Relaxed structures: GaP0.25Sb0.75/In0.875Ga0.125As0.1875P0.8125 on InP(001)

Each layer is strained to the substrate's lattice, and an alloy is one quasirandom cell.

A superlattice of the two layers (As5Ga26In22P25Sb18), relaxed in r2SCAN:
96
Lattice="8.3226 0 0 0 8.3226 0 0 0 35.4818" pbc="T T T"
Ga 4.147 4.135 0.729
Ga 0.004 4.246 0.691
Ga 4.017 0.025 0.838
Ga 0.13 8.267 0.812
P 2.05 0.014 2.247
Sb 2.052 4.166 2.264
Sb 6.263 4.154 2.256
Sb 6.257 8.322 2.251
Ga 2.079 6.402 3.646
Ga 1.949 1.948 3.699
Ga 6.408 2.067 3.82
Ga 6.227 6.243 3.784
P 0.039 2.045 5.183
Sb 4.152 2.058 5.168
Sb 0.027 6.259 5.266
Sb 4.121 6.272 5.288
Ga 0.032 3.969 6.626
Ga 0.004 0.177 6.661
Ga 4.165 0.06 6.801
Ga 4.14 4.109 6.758
Sb 2.05 0.087 8.283
Sb 6.278 0.085 8.284
Sb 2.052 4.064 8.283
Sb 6.275 4.077 8.273
Ga 2.056 6.238 9.684
Ga 6.27 6.257 9.724
Ga 2.079 2.074 9.979
Ga 6.242 2.06 9.995
P 0.024 2.058 11.265
P 4.135 2.054 11.267
Sb 0.025 6.264 11.275
Sb 4.139 6.261 11.258
Ga 0.014 4.003 12.604
Ga 4.151 3.984 12.632
Ga 0.121 0.163 12.715
Ga 4.029 0.176 12.745
P 2.051 0.126 14.14
Sb 6.257 0.096 14.173
Sb 2.066 4.111 14.182
Sb 6.263 4.056 14.163
Ga 2.077 6.441 15.446
Ga 6.234 6.235 15.569
Ga 1.961 1.958 15.713
Ga 6.392 2.076 15.863
Sb 0.029 6.265 17.052
Sb 4.124 6.286 17.067
P 0.048 2.045 17.166
Sb 4.139 2.034 17.2
In 0.058 4.065 18.739
In 8.286 0.08 18.787
In 4.103 4.199 18.873
In 4.214 8.275 18.977
P 6.273 4.167 20.212
P 2.044 4.171 20.343
As 2.027 8.292 20.396
P 6.31 8.314 20.385
In 2.098 2.131 21.842
In 6.233 2.14 21.752
In 6.303 6.174 21.792
In 2.02 6.168 21.928
P 4.193 2.101 23.249
P 4.207 6.218 23.257
As 8.298 2.197 23.351
P 8.27 6.109 23.422
In 4.238 0.01 24.693
In 4.189 4.149 24.747
Ga 8.289 4.168 24.812
In 8.254 8.303 24.752
P 1.988 4.165 26.091
P 6.328 4.068 26.182
As 2.099 8.312 26.181
P 6.232 0.1 26.278
In 2.059 2.146 27.637
Ga 6.263 2.116 27.585
In 6.258 6.214 27.59
In 2.059 6.169 27.651
P 4.285 2.134 28.947
P 8.196 2.11 29.001
P 4.182 6.197 29.04
P 8.295 6.217 29.095
In 4.226 0.023 30.391
In 8.251 0.024 30.473
In 4.22 4.146 30.528
In 8.261 4.141 30.563
As 2.105 0.013 31.906
P 2.094 4.154 31.936
P 6.208 8.316 31.978
P 6.223 4.169 32.095
In 2.117 2.117 33.431
In 2.11 6.211 33.435
In 6.188 2.033 33.488
In 6.211 6.293 33.525
P 0.037 6.285 34.923
As 0.02 2.061 34.971
P 4.121 2.056 34.986
P 4.121 6.263 35.019
